Relaxed surfaces of RhSc3O6 (Ia-3)

Miller indices refer to the conventional cell with roughly a = 9.8 Å. A slab's termination, or an adsorbate's site, needn't be the most stable one. Unless it was free, the lattice is the bulk crystal's, which may come from another functional.

A (111) slab with CO added as an adsorbate (1 C, 73 O, 12 Rh and 36 Sc atoms), relaxed in r2SCAN with the first 68 atoms held:
122
Lattice="13.8038 0 0 6.9019 11.9544 0 0 0 22.5142" pbc="T T F"
O 13.807 1.859 6.226
O 8.511 11.022 6.226
O 19.094 11.027 6.226
O 3.506 1.781 6.504
O 10.508 2.146 6.504
O 6.691 8.027 6.504
O 6.741 2.008 6.693
O 8.694 4.834 6.693
O 11.864 4.8 6.667
O 5.27 5.113 6.693
O 17.518 7.874 6.667
O 12.029 11.234 6.667
Sc 8.664 2.766 7.03
Sc 4.965 3.068 7.03
Sc 7.076 6.12 7.03
Sc 10.747 0.183 7.1
Sc 1.687 2.556 7.1
Sc 8.272 9.216 7.1
Rh 0 0 7.172
Sc 12.305 2.86 7.195
Sc 18.978 9.226 7.195
Sc 10.128 11.822 7.195
Rh 6.901 0.038 7.271
Rh 3.484 5.959 7.271
Rh 10.321 5.958 7.271
Sc 13.412 5.781 7.525
Sc 15.895 8.725 7.525
Sc 12.104 9.404 7.525
O 15.286 6.702 7.606
O 11.965 7.319 7.606
O 14.16 9.887 7.606
O 8.791 0.719 7.83
O 3.129 3.981 7.83
O 8.785 7.254 7.83
O 14.108 3.89 7.955
O 10.118 9.746 7.955
O 17.185 10.273 7.955
O 1.58 0.895 8.22
O 12.239 0.921 8.22
O 6.887 10.139 8.22
O 5.349 2.971 9.043
O 8.556 3.147 9.043
O 6.8 5.837 9.043
O 6.66 0.059 9.233
O 10.423 5.738 9.233
O 3.623 6.157 9.233
O 11.944 3.31 9.383
O 18.768 8.689 9.383
O 10.699 11.91 9.383
O 13.439 5.983 9.548
O 15.707 8.647 9.548
O 12.266 9.279 9.548
Sc 8.432 1.129 9.803
Sc 3.663 4.087 9.803
Sc 15.434 6.561 9.829
Sc 8.61 6.738 9.803
Sc 11.769 7.262 9.829
Sc 14.208 10.086 9.829
Rh 6.902 3.985 10.007
Rh 13.804 3.985 10.007
Rh 10.353 9.962 10.007
Rh 17.255 9.962 10.007
Sc 2.035 0.708 10.185
Sc 5.194 1.231 10.211
Sc 12.173 1.408 10.185
Sc 10.141 3.882 10.211
Sc 5.371 6.841 10.211
Sc 6.498 9.838 10.185
O 14.171 1.986 10.469
O 8.441 10.647 10.467
O 18.813 11.277 10.464
O 15.665 4.661 10.632
O 10.009 8.014 10.634
O 15.735 11.224 10.627
O 10.17 1.808 10.792
O 3.38 2.232 10.782
O 7.145 7.911 10.781
O 6.994 2.134 10.966
O 5.245 4.825 10.974
O 8.459 5.006 10.971
O 12.231 7.084 11.795
O 15.375 7.055 11.795
O 13.817 9.791 11.797
O 13.506 4.09 12.065
O 17.332 9.651 12.06
O 10.595 10.182 12.059
O 5.021 0.72 12.189
O 10.699 4.004 12.194
O 5.015 7.256 12.185
O 1.846 0.653 12.411
O 12.342 1.278 12.434
O 6.555 10.037 12.407
Sc 14.219 2.203 12.488
Sc 8.61 10.524 12.488
Sc 18.625 11.186 12.476
Rh 3.49 2.016 12.744
Rh 6.905 7.938 12.743
Sc 15.31 5.119 12.822
Rh 13.81 7.978 12.846
Sc 10.584 8.111 12.82
Sc 15.533 10.706 12.8
Rh 10.415 2.077 12.88
Sc 12.131 5.434 12.923
Sc 16.864 7.792 12.919
Sc 12.44 10.718 12.92
Sc 6.729 1.862 12.974
Sc 8.83 4.932 12.98
Sc 5.139 5.209 12.985
O 10.103 0.094 13.295
O 8.513 2.902 13.285
O 5.111 3.143 13.321
O 1.954 3.181 13.35
O 7.061 5.971 13.325
O 8.681 8.693 13.346
O 17.103 5.832 13.517
O 10.306 6.201 13.515
O 14.029 11.91 13.501
O 13.815 6.122 13.798
O 12.202 8.911 13.793
O 15.421 8.908 13.786
C 10.747 2.317 14.645
O 10.955 2.428 15.763

A (111) slab with CO added as an adsorbate (1 C, 73 O, 12 Rh and 36 Sc atoms), relaxed in r2SCAN with the first 68 atoms held:
122
Lattice="13.8038 0 0 6.9019 11.9544 0 0 0 22.5142" pbc="T T F"
O 13.807 1.859 6.226
O 8.511 11.022 6.226
O 19.094 11.027 6.226
O 3.506 1.781 6.504
O 10.508 2.146 6.504
O 6.691 8.027 6.504
O 6.741 2.008 6.693
O 8.694 4.834 6.693
O 11.864 4.8 6.667
O 5.27 5.113 6.693
O 17.518 7.874 6.667
O 12.029 11.234 6.667
Sc 8.664 2.766 7.03
Sc 4.965 3.068 7.03
Sc 7.076 6.12 7.03
Sc 10.747 0.183 7.1
Sc 1.687 2.556 7.1
Sc 8.272 9.216 7.1
Rh 0 0 7.172
Sc 12.305 2.86 7.195
Sc 18.978 9.226 7.195
Sc 10.128 11.822 7.195
Rh 6.901 0.038 7.271
Rh 3.484 5.959 7.271
Rh 10.321 5.958 7.271
Sc 13.412 5.781 7.525
Sc 15.895 8.725 7.525
Sc 12.104 9.404 7.525
O 15.286 6.702 7.606
O 11.965 7.319 7.606
O 14.16 9.887 7.606
O 8.791 0.719 7.83
O 3.129 3.981 7.83
O 8.785 7.254 7.83
O 14.108 3.89 7.955
O 10.118 9.746 7.955
O 17.185 10.273 7.955
O 1.58 0.895 8.22
O 12.239 0.921 8.22
O 6.887 10.139 8.22
O 5.349 2.971 9.043
O 8.556 3.147 9.043
O 6.8 5.837 9.043
O 6.66 0.059 9.233
O 10.423 5.738 9.233
O 3.623 6.157 9.233
O 11.944 3.31 9.383
O 18.768 8.689 9.383
O 10.699 11.91 9.383
O 13.439 5.983 9.548
O 15.707 8.647 9.548
O 12.266 9.279 9.548
Sc 8.432 1.129 9.803
Sc 3.663 4.087 9.803
Sc 15.434 6.561 9.829
Sc 8.61 6.738 9.803
Sc 11.769 7.262 9.829
Sc 14.208 10.086 9.829
Rh 6.902 3.985 10.007
Rh 13.804 3.985 10.007
Rh 10.353 9.962 10.007
Rh 17.255 9.962 10.007
Sc 2.035 0.708 10.185
Sc 5.194 1.231 10.211
Sc 12.173 1.408 10.185
Sc 10.141 3.882 10.211
Sc 5.371 6.841 10.211
Sc 6.498 9.838 10.185
O 14.169 1.986 10.467
O 8.442 10.65 10.473
O 18.804 11.28 10.465
O 15.659 4.629 10.604
O 10.004 8.009 10.639
O 15.728 11.227 10.636
O 10.178 1.816 10.784
O 3.388 2.225 10.784
O 7.149 7.915 10.776
O 7.006 2.133 10.973
O 5.25 4.82 10.972
O 8.458 5 10.974
O 15.531 7.011 11.74
O 12.239 7.168 11.849
O 13.781 9.796 11.858
O 10.594 10.175 12.031
O 13.512 4.094 12.054
O 17.334 9.659 12.054
O 5.028 0.718 12.177
O 10.694 4.015 12.184
O 5.034 7.242 12.182
O 1.842 0.66 12.409
O 12.323 1.277 12.407
O 6.549 10.046 12.407
Sc 14.195 2.207 12.486
Sc 8.593 10.545 12.494
Sc 18.609 11.205 12.488
Rh 3.488 2.013 12.746
Rh 10.332 2.026 12.742
Rh 6.896 7.932 12.735
Sc 15.363 5.119 12.792
Sc 10.496 8.111 12.779
Sc 15.532 10.681 12.837
Sc 12.157 5.449 12.903
Sc 16.911 7.771 12.917
Sc 12.408 10.82 12.895
Sc 6.757 1.871 12.992
Sc 8.858 4.914 12.985
Sc 5.162 5.194 12.991
Rh 13.831 7.984 13.014
O 10.079 0.111 13.328
O 8.544 2.879 13.32
O 5.126 3.126 13.317
O 1.963 3.167 13.329
O 7.085 5.971 13.317
O 8.661 8.694 13.316
O 17.146 5.804 13.541
O 10.316 6.224 13.502
O 14.011 11.914 13.53
O 13.869 6.064 13.789
O 15.51 8.898 13.828
O 11.67 9.301 14.203
C 12.768 8.571 14.561
O 13.058 8.317 15.691

A (111) slab with H2O added as an adsorbate (2 H, 73 O, 12 Rh and 36 Sc atoms), relaxed in r2SCAN with the first 68 atoms held:
123
Lattice="13.8038 0 0 6.9019 11.9544 0 0 0 22.5142" pbc="T T F"
O 13.807 1.859 6.226
O 8.511 11.022 6.226
O 19.094 11.027 6.226
O 3.506 1.781 6.504
O 10.508 2.146 6.504
O 6.691 8.027 6.504
O 6.741 2.008 6.693
O 8.694 4.834 6.693
O 11.864 4.8 6.667
O 5.27 5.113 6.693
O 17.518 7.874 6.667
O 12.029 11.234 6.667
Sc 8.664 2.766 7.03
Sc 4.965 3.068 7.03
Sc 7.076 6.12 7.03
Sc 10.747 0.183 7.1
Sc 1.687 2.556 7.1
Sc 8.272 9.216 7.1
Rh 0 0 7.172
Sc 12.305 2.86 7.195
Sc 18.978 9.226 7.195
Sc 10.128 11.822 7.195
Rh 6.901 0.038 7.271
Rh 3.484 5.959 7.271
Rh 10.321 5.958 7.271
Sc 13.412 5.781 7.525
Sc 15.895 8.725 7.525
Sc 12.104 9.404 7.525
O 15.286 6.702 7.606
O 11.965 7.319 7.606
O 14.16 9.887 7.606
O 8.791 0.719 7.83
O 3.129 3.981 7.83
O 8.785 7.254 7.83
O 14.108 3.89 7.955
O 10.118 9.746 7.955
O 17.185 10.273 7.955
O 1.58 0.895 8.22
O 12.239 0.921 8.22
O 6.887 10.139 8.22
O 5.349 2.971 9.043
O 8.556 3.147 9.043
O 6.8 5.837 9.043
O 6.66 0.059 9.233
O 10.423 5.738 9.233
O 3.623 6.157 9.233
O 11.944 3.31 9.383
O 18.768 8.689 9.383
O 10.699 11.91 9.383
O 13.439 5.983 9.548
O 15.707 8.647 9.548
O 12.266 9.279 9.548
Sc 8.432 1.129 9.803
Sc 3.663 4.087 9.803
Sc 15.434 6.561 9.829
Sc 8.61 6.738 9.803
Sc 11.769 7.262 9.829
Sc 14.208 10.086 9.829
Rh 6.902 3.985 10.007
Rh 13.804 3.985 10.007
Rh 10.353 9.962 10.007
Rh 17.255 9.962 10.007
Sc 2.035 0.708 10.185
Sc 5.194 1.231 10.211
Sc 12.173 1.408 10.185
Sc 10.141 3.882 10.211
Sc 5.371 6.841 10.211
Sc 6.498 9.838 10.185
O 14.173 1.988 10.472
O 8.441 10.646 10.467
O 18.808 11.273 10.465
O 15.665 4.661 10.634
O 10.008 8.015 10.632
O 15.738 11.229 10.641
O 10.179 1.804 10.748
O 3.382 2.231 10.782
O 7.144 7.911 10.783
O 7.003 2.139 10.977
O 5.246 4.824 10.974
O 8.453 5 10.971
O 12.223 7.07 11.799
O 15.367 7.052 11.795
O 13.816 9.789 11.798
O 13.498 4.083 12.061
O 17.327 9.651 12.057
O 10.594 10.18 12.06
O 5.02 0.718 12.189
O 10.674 3.989 12.196
O 5.01 7.254 12.185
O 1.838 0.651 12.411
O 12.321 1.268 12.416
O 6.55 10.04 12.411
Sc 14.196 2.194 12.493
Sc 8.608 10.522 12.488
Sc 18.625 11.187 12.482
Rh 3.48 2.013 12.744
Rh 6.901 7.936 12.744
Rh 10.365 2.021 12.776
Sc 15.3 5.112 12.819
Rh 13.802 7.971 12.845
Sc 10.581 8.104 12.82
Sc 15.536 10.697 12.813
Sc 12.114 5.409 12.928
Sc 16.86 7.787 12.914
Sc 12.438 10.713 12.919
Sc 6.716 1.861 12.978
Sc 8.833 4.918 12.977
Sc 5.136 5.207 12.985
O 5.103 3.141 13.325
O 1.942 3.173 13.348
O 7.059 5.969 13.323
O 8.678 8.69 13.345
O 10.123 0.06 13.409
O 8.504 2.89 13.38
O 17.097 5.828 13.514
O 10.294 6.195 13.515
O 14.03 11.91 13.512
O 13.802 6.113 13.793
O 12.197 8.908 13.794
O 15.416 8.904 13.787
H 10.363 1.193 14.93
O 10.5 2.166 14.866
H 9.581 2.526 14.875

A (111) slab with H2O added as an adsorbate (2 H, 73 O, 12 Rh and 36 Sc atoms), relaxed in r2SCAN with the first 68 atoms held:
123
Lattice="13.8038 0 0 6.9019 11.9544 0 0 0 22.5142" pbc="T T F"
O 13.807 1.859 6.226
O 8.511 11.022 6.226
O 19.094 11.027 6.226
O 3.506 1.781 6.504
O 10.508 2.146 6.504
O 6.691 8.027 6.504
O 6.741 2.008 6.693
O 8.694 4.834 6.693
O 11.864 4.8 6.667
O 5.27 5.113 6.693
O 17.518 7.874 6.667
O 12.029 11.234 6.667
Sc 8.664 2.766 7.03
Sc 4.965 3.068 7.03
Sc 7.076 6.12 7.03
Sc 10.747 0.183 7.1
Sc 1.687 2.556 7.1
Sc 8.272 9.216 7.1
Rh 0 0 7.172
Sc 12.305 2.86 7.195
Sc 18.978 9.226 7.195
Sc 10.128 11.822 7.195
Rh 6.901 0.038 7.271
Rh 3.484 5.959 7.271
Rh 10.321 5.958 7.271
Sc 13.412 5.781 7.525
Sc 15.895 8.725 7.525
Sc 12.104 9.404 7.525
O 15.286 6.702 7.606
O 11.965 7.319 7.606
O 14.16 9.887 7.606
O 8.791 0.719 7.83
O 3.129 3.981 7.83
O 8.785 7.254 7.83
O 14.108 3.89 7.955
O 10.118 9.746 7.955
O 17.185 10.273 7.955
O 1.58 0.895 8.22
O 12.239 0.921 8.22
O 6.887 10.139 8.22
O 5.349 2.971 9.043
O 8.556 3.147 9.043
O 6.8 5.837 9.043
O 6.66 0.059 9.233
O 10.423 5.738 9.233
O 3.623 6.157 9.233
O 11.944 3.31 9.383
O 18.768 8.689 9.383
O 10.699 11.91 9.383
O 13.439 5.983 9.548
O 15.707 8.647 9.548
O 12.266 9.279 9.548
Sc 8.432 1.129 9.803
Sc 3.663 4.087 9.803
Sc 15.434 6.561 9.829
Sc 8.61 6.738 9.803
Sc 11.769 7.262 9.829
Sc 14.208 10.086 9.829
Rh 6.902 3.985 10.007
Rh 13.804 3.985 10.007
Rh 10.353 9.962 10.007
Rh 17.255 9.962 10.007
Sc 2.035 0.708 10.185
Sc 5.194 1.231 10.211
Sc 12.173 1.408 10.185
Sc 10.141 3.882 10.211
Sc 5.371 6.841 10.211
Sc 6.498 9.838 10.185
O 14.168 1.987 10.465
O 8.441 10.646 10.473
O 18.803 11.277 10.466
O 15.663 4.66 10.631
O 10.007 8.013 10.629
O 15.741 11.234 10.628
O 10.181 1.812 10.781
O 3.381 2.234 10.781
O 7.144 7.911 10.78
O 7.006 2.136 10.967
O 5.247 4.824 10.972
O 8.455 4.999 10.971
O 12.226 7.065 11.788
O 15.377 7.052 11.791
O 13.798 9.805 11.812
O 13.501 4.079 12.058
O 17.321 9.651 12.059
O 10.593 10.175 12.057
O 5.022 0.728 12.181
O 10.677 3.989 12.183
O 5.011 7.253 12.185
O 1.842 0.656 12.405
O 12.322 1.267 12.409
O 6.549 10.039 12.411
Sc 14.197 2.189 12.488
Sc 8.611 10.526 12.5
Sc 18.612 11.198 12.489
Rh 3.483 2.014 12.743
Rh 10.323 2.01 12.743
Rh 6.903 7.933 12.742
Sc 15.306 5.109 12.816
Rh 13.805 7.964 12.838
Sc 10.572 8.092 12.795
Sc 15.518 10.697 12.806
Sc 12.119 5.411 12.913
Sc 16.86 7.79 12.917
Sc 6.737 1.868 12.976
Sc 8.838 4.905 12.982
Sc 5.139 5.206 12.984
Sc 12.397 10.77 12.962
O 10.088 0.096 13.343
O 8.538 2.865 13.325
O 5.112 3.142 13.325
O 1.939 3.17 13.347
O 7.062 5.962 13.323
O 8.68 8.685 13.34
O 17.099 5.827 13.516
O 10.298 6.189 13.508
O 14.035 11.926 13.508
O 13.805 6.106 13.788
O 12.199 8.844 13.798
O 15.409 8.899 13.795
H 11.842 9.959 15.094
O 11.611 10.927 15.112
H 12.239 11.351 15.707

A (111) slab (72 O, 12 Rh and 36 Sc atoms), relaxed in HSE06+D4 with the first 68 atoms held:
120
Lattice="13.8038 0 0 6.9019 11.9544 0 0 0 22.5142" pbc="T T F"
O 13.807 1.859 6.226
O 8.511 11.022 6.226
O 19.094 11.027 6.226
O 3.506 1.781 6.504
O 10.508 2.146 6.504
O 6.691 8.027 6.504
O 6.741 2.008 6.693
O 8.694 4.834 6.693
O 11.864 4.8 6.667
O 5.27 5.113 6.693
O 17.518 7.874 6.667
O 12.029 11.234 6.667
Sc 8.664 2.766 7.03
Sc 4.965 3.068 7.03
Sc 7.076 6.12 7.03
Sc 10.747 0.183 7.1
Sc 1.687 2.556 7.1
Sc 8.272 9.216 7.1
Rh 0 0 7.172
Sc 12.305 2.86 7.195
Sc 18.978 9.226 7.195
Sc 10.128 11.822 7.195
Rh 6.901 0.038 7.271
Rh 3.484 5.959 7.271
Rh 10.321 5.958 7.271
Sc 13.412 5.781 7.525
Sc 15.895 8.725 7.525
Sc 12.104 9.404 7.525
O 15.286 6.702 7.606
O 11.965 7.319 7.606
O 14.16 9.887 7.606
O 8.791 0.719 7.83
O 3.129 3.981 7.83
O 8.785 7.254 7.83
O 14.108 3.89 7.955
O 10.118 9.746 7.955
O 17.185 10.273 7.955
O 1.58 0.895 8.22
O 12.239 0.921 8.22
O 6.887 10.139 8.22
O 5.349 2.971 9.043
O 8.556 3.147 9.043
O 6.8 5.837 9.043
O 6.66 0.059 9.233
O 10.423 5.738 9.233
O 3.623 6.157 9.233
O 11.944 3.31 9.383
O 18.768 8.689 9.383
O 10.699 11.91 9.383
O 13.439 5.983 9.548
O 15.707 8.647 9.548
O 12.266 9.279 9.548
Sc 8.432 1.129 9.803
Sc 3.663 4.087 9.803
Sc 15.434 6.561 9.829
Sc 8.61 6.738 9.803
Sc 11.769 7.262 9.829
Sc 14.208 10.086 9.829
Rh 6.902 3.985 10.007
Rh 13.804 3.985 10.007
Rh 10.353 9.962 10.007
Rh 17.255 9.962 10.007
Sc 2.035 0.708 10.185
Sc 5.194 1.231 10.211
Sc 12.173 1.408 10.185
Sc 10.141 3.882 10.211
Sc 5.371 6.841 10.211
Sc 6.498 9.838 10.185
O 14.164 1.991 10.453
O 8.446 10.647 10.453
O 18.801 11.27 10.453
O 15.653 4.66 10.605
O 10.012 8.023 10.605
O 15.746 11.226 10.605
O 10.178 1.812 10.765
O 3.382 2.234 10.765
O 7.145 7.908 10.765
O 6.996 2.137 10.95
O 5.255 4.827 10.95
O 8.455 4.99 10.95
O 15.36 7.046 11.771
O 12.226 7.084 11.771
O 13.826 9.779 11.771
O 13.494 4.074 12.036
O 17.332 9.649 12.036
O 10.585 10.186 12.036
O 5.01 0.72 12.173
O 10.676 3.978 12.173
O 5.02 7.256 12.173
O 1.841 0.653 12.382
O 12.317 1.268 12.382
O 6.547 10.033 12.382
Sc 14.197 2.193 12.457
Sc 8.604 10.518 12.457
Sc 18.61 11.198 12.457
Rh 3.484 2.006 12.707
Rh 10.325 2.014 12.707
Rh 6.897 7.934 12.707
Sc 15.297 5.109 12.774
Rh 13.804 7.97 12.798
Sc 10.579 8.107 12.774
Sc 15.534 10.694 12.774
Sc 6.73 1.851 12.945
Sc 8.836 4.903 12.945
Sc 5.14 5.201 12.945
Sc 12.116 5.417 12.867
Sc 16.858 7.784 12.867
Sc 12.437 10.707 12.867
O 10.085 0.1 13.275
O 8.537 2.852 13.263
O 5.103 3.135 13.263
O 1.946 3.171 13.275
O 7.065 5.968 13.263
O 8.675 8.684 13.275
O 17.097 5.82 13.442
O 10.296 6.192 13.442
O 14.018 11.897 13.442
O 13.789 6.116 13.726
O 12.205 8.909 13.726
O 15.417 8.884 13.726

A (111) slab with CO added as an adsorbate (1 C, 73 O, 12 Rh and 36 Sc atoms), relaxed in HSE06+D4 with the first 68 atoms held:
122
Lattice="13.8038 0 0 6.9019 11.9544 0 0 0 22.5142" pbc="T T F"
O 13.807 1.859 6.226
O 8.511 11.022 6.226
O 19.094 11.027 6.226
O 3.506 1.781 6.504
O 10.508 2.146 6.504
O 6.691 8.027 6.504
O 6.741 2.008 6.693
O 8.694 4.834 6.693
O 11.864 4.8 6.667
O 5.27 5.113 6.693
O 17.518 7.874 6.667
O 12.029 11.234 6.667
Sc 8.664 2.766 7.03
Sc 4.965 3.068 7.03
Sc 7.076 6.12 7.03
Sc 10.747 0.183 7.1
Sc 1.687 2.556 7.1
Sc 8.272 9.216 7.1
Rh 0 0 7.172
Sc 12.305 2.86 7.195
Sc 18.978 9.226 7.195
Sc 10.128 11.822 7.195
Rh 6.901 0.038 7.271
Rh 3.484 5.959 7.271
Rh 10.321 5.958 7.271
Sc 13.412 5.781 7.525
Sc 15.895 8.725 7.525
Sc 12.104 9.404 7.525
O 15.286 6.702 7.606
O 11.965 7.319 7.606
O 14.16 9.887 7.606
O 8.791 0.719 7.83
O 3.129 3.981 7.83
O 8.785 7.254 7.83
O 14.108 3.89 7.955
O 10.118 9.746 7.955
O 17.185 10.273 7.955
O 1.58 0.895 8.22
O 12.239 0.921 8.22
O 6.887 10.139 8.22
O 5.349 2.971 9.043
O 8.556 3.147 9.043
O 6.8 5.837 9.043
O 6.66 0.059 9.233
O 10.423 5.738 9.233
O 3.623 6.157 9.233
O 11.944 3.31 9.383
O 18.768 8.689 9.383
O 10.699 11.91 9.383
O 13.439 5.983 9.548
O 15.707 8.647 9.548
O 12.266 9.279 9.548
Sc 8.432 1.129 9.803
Sc 3.663 4.087 9.803
Sc 15.434 6.561 9.829
Sc 8.61 6.738 9.803
Sc 11.769 7.262 9.829
Sc 14.208 10.086 9.829
Rh 6.902 3.985 10.007
Rh 13.804 3.985 10.007
Rh 10.353 9.962 10.007
Rh 17.255 9.962 10.007
Sc 2.035 0.708 10.185
Sc 5.194 1.231 10.211
Sc 12.173 1.408 10.185
Sc 10.141 3.882 10.211
Sc 5.371 6.841 10.211
Sc 6.498 9.838 10.185
O 14.167 1.991 10.457
O 8.447 10.648 10.455
O 18.811 11.27 10.452
O 15.655 4.661 10.607
O 10.013 8.023 10.607
O 15.741 11.217 10.603
O 10.169 1.809 10.766
O 3.382 2.234 10.768
O 7.146 7.908 10.768
O 6.988 2.139 10.947
O 8.458 4.996 10.95
O 5.253 4.829 10.953
O 12.232 7.093 11.772
O 15.363 7.051 11.772
O 13.825 9.784 11.774
O 13.499 4.082 12.041
O 17.338 9.649 12.037
O 10.591 10.19 12.037
O 5.012 0.724 12.178
O 10.697 3.99 12.183
O 5.022 7.261 12.175
O 1.847 0.656 12.386
O 12.333 1.279 12.406
O 6.554 10.033 12.383
Sc 18.62 11.187 12.447
Sc 14.214 2.203 12.457
Sc 8.611 10.522 12.457
Rh 3.489 2.011 12.71
Rh 6.899 7.939 12.708
Rh 10.403 2.066 12.825
Sc 15.302 5.115 12.775
Rh 13.809 7.977 12.802
Sc 10.584 8.115 12.774
Sc 15.538 10.7 12.759
Sc 6.73 1.862 12.937
Sc 8.829 4.928 12.94
Sc 5.138 5.206 12.945
Sc 12.127 5.433 12.872
Sc 16.86 7.789 12.87
Sc 12.442 10.715 12.872
O 10.101 0.095 13.244
O 8.518 2.893 13.242
O 5.104 3.14 13.265
O 1.955 3.179 13.28
O 7.062 5.975 13.267
O 8.678 8.688 13.277
O 17.099 5.826 13.447
O 10.301 6.202 13.446
O 14.033 11.909 13.436
O 13.8 6.124 13.734
O 12.21 8.916 13.731
O 15.42 8.895 13.725
C 10.699 2.295 14.61
O 10.871 2.405 15.723

A (111) slab with H2O added as an adsorbate (2 H, 73 O, 12 Rh and 36 Sc atoms), relaxed in HSE06+D4 with the first 68 atoms held:
123
Lattice="13.8038 0 0 6.9019 11.9544 0 0 0 22.5142" pbc="T T F"
O 13.807 1.859 6.226
O 8.511 11.022 6.226
O 19.094 11.027 6.226
O 3.506 1.781 6.504
O 10.508 2.146 6.504
O 6.691 8.027 6.504
O 6.741 2.008 6.693
O 8.694 4.834 6.693
O 11.864 4.8 6.667
O 5.27 5.113 6.693
O 17.518 7.874 6.667
O 12.029 11.234 6.667
Sc 8.664 2.766 7.03
Sc 4.965 3.068 7.03
Sc 7.076 6.12 7.03
Sc 10.747 0.183 7.1
Sc 1.687 2.556 7.1
Sc 8.272 9.216 7.1
Rh 0 0 7.172
Sc 12.305 2.86 7.195
Sc 18.978 9.226 7.195
Sc 10.128 11.822 7.195
Rh 6.901 0.038 7.271
Rh 3.484 5.959 7.271
Rh 10.321 5.958 7.271
Sc 13.412 5.781 7.525
Sc 15.895 8.725 7.525
Sc 12.104 9.404 7.525
O 15.286 6.702 7.606
O 11.965 7.319 7.606
O 14.16 9.887 7.606
O 8.791 0.719 7.83
O 3.129 3.981 7.83
O 8.785 7.254 7.83
O 14.108 3.89 7.955
O 10.118 9.746 7.955
O 17.185 10.273 7.955
O 1.58 0.895 8.22
O 12.239 0.921 8.22
O 6.887 10.139 8.22
O 5.349 2.971 9.043
O 8.556 3.147 9.043
O 6.8 5.837 9.043
O 6.66 0.059 9.233
O 10.423 5.738 9.233
O 3.623 6.157 9.233
O 11.944 3.31 9.383
O 18.768 8.689 9.383
O 10.699 11.91 9.383
O 13.439 5.983 9.548
O 15.707 8.647 9.548
O 12.266 9.279 9.548
Sc 8.432 1.129 9.803
Sc 3.663 4.087 9.803
Sc 15.434 6.561 9.829
Sc 8.61 6.738 9.803
Sc 11.769 7.262 9.829
Sc 14.208 10.086 9.829
Rh 6.902 3.985 10.007
Rh 13.804 3.985 10.007
Rh 10.353 9.962 10.007
Rh 17.255 9.962 10.007
Sc 2.035 0.708 10.185
Sc 5.194 1.231 10.211
Sc 12.173 1.408 10.185
Sc 10.141 3.882 10.211
Sc 5.371 6.841 10.211
Sc 6.498 9.838 10.185
O 14.168 1.993 10.459
O 8.447 10.647 10.454
O 18.806 11.265 10.452
O 15.656 4.661 10.608
O 10.013 8.023 10.607
O 15.744 11.221 10.616
O 10.177 1.807 10.731
O 3.384 2.233 10.767
O 7.145 7.908 10.768
O 6.996 2.143 10.957
O 5.253 4.829 10.952
O 8.452 4.992 10.951
O 15.358 7.048 11.772
O 12.224 7.079 11.776
O 13.823 9.782 11.775
O 13.493 4.076 12.038
O 17.333 9.65 12.035
O 10.59 10.187 12.037
O 5.01 0.72 12.177
O 10.674 3.979 12.182
O 5.019 7.259 12.174
O 1.84 0.654 12.386
O 12.319 1.265 12.386
O 6.549 10.037 12.385
Sc 14.194 2.196 12.462
Sc 8.608 10.52 12.457
Sc 18.621 11.188 12.452
Rh 3.48 2.008 12.709
Rh 10.365 2.021 12.737
Rh 6.897 7.936 12.709
Sc 15.295 5.11 12.774
Rh 13.802 7.97 12.8
Sc 10.582 8.109 12.774
Sc 15.539 10.692 12.77
Sc 6.717 1.859 12.941
Sc 8.832 4.917 12.94
Sc 5.136 5.205 12.946
Sc 12.112 5.412 12.881
Sc 16.856 7.784 12.867
Sc 12.441 10.71 12.873
O 10.115 0.07 13.342
O 8.508 2.881 13.327
O 5.096 3.139 13.267
O 1.946 3.172 13.278
O 7.061 5.975 13.266
O 8.675 8.686 13.277
O 17.095 5.824 13.446
O 10.29 6.198 13.446
O 14.031 11.907 13.448
O 13.79 6.119 13.729
O 12.206 8.912 13.731
O 15.416 8.89 13.726
O 10.486 2.155 14.809
H 9.567 2.506 14.821
H 10.361 1.183 14.868
